Zn2Sb (P-3m1)

This crystal was built from Au2Sb (P-3m1; itself a constructed crystal) by replacing Au by Zn.

How was it computed?
Our DFT code relaxed the cell in r2SCAN, with our DFT code's soft PAW datasets, plane waves to 500 eV, Gaussian smearing of 0.1 eV. A copy was also relaxed with the hybrid HSE06 (our DFT code), PBEsol (our DFT code) and the machine-learned potential PET-MAD-S 1.6.

Computing times, on virtual CPUs of a shared AMD EPYC server
Method | k-points | One run
r2SCAN (our DFT code) | 10×10×8 | 22 s on 1 CPU
r2SCAN (GPAW) | 10×10×8 | not given
PBEsol (our DFT code) | 10×10×8 | 21 s on 1 CPU
rMS-RPBEl (VASP) | 10×10×8 | not given
SCAN (VASP) | 10×10×8 | not given
HSE06 (our DFT code) | 8×8×7 | 31 s on 2 CPUs
PET-MAD-S 1.6 | n/a | under 1 s on 1 CPU
One run is the wall time to compute the 3-atom cell from scratch, at fixed geometry with those k-points, plus any analysis of its bands, orbitals and charges, which differs between methods.

A machine-learned potential finds that this structure, once disturbed, distorts and gains at least 88 meV per atom. The Fermi velocity is from interpolated bands, which at times puts it 10 to 20% too low. HSE06 tends to make a metal's bands too wide and its moments too large, so a GGA is often nearer to measurement. The density of states is a broadened average over interpolated bands, and can be 20% or more from the value at the Fermi level itself.

Where are the atoms?
Trigonal, P-3m1 (No. 164), with a = 4.130 Å, c = 4.138 Å
Sb 1a (0, 0, 0)
Zn 2d (1/3, 2/3, 0.355)

What is known of its stability?
At 0 K, local-orbital PBEsol in the program CP2K finds no imaginary vibration at the zone centre, though HSE06 finds almost no stiffness against one strain. In r2SCAN it is unstable against its elements.

What does the calculation predict?
Property | r2SCAN | HSE06 | PBEsol | PET-MAD-S 1.6
Formation energy (eV/atom) | 0.177 | 0.153 | 0.162 | 0.182
Volume per atom (Å³) | 20.37 | 21.23 | 19.71 | 20.52
Density of states at E_F (states/eV per atom) | 0.39 | 0.35 | 0.41 | n/a
Highest phonon at Γ (cm⁻¹) | n/a | 123 | 155 | 131
Mean Fermi velocity (10⁵ m/s) | 11.0 | 11.4 | 11.1 | n/a

It has no band gap in r2SCAN, and the states at the Fermi level are mainly Sb p and Zn s. It has none in HSE06 either. Local-orbital PBEsol in the program SIESTA has no result, as it relaxes the parent to another structure.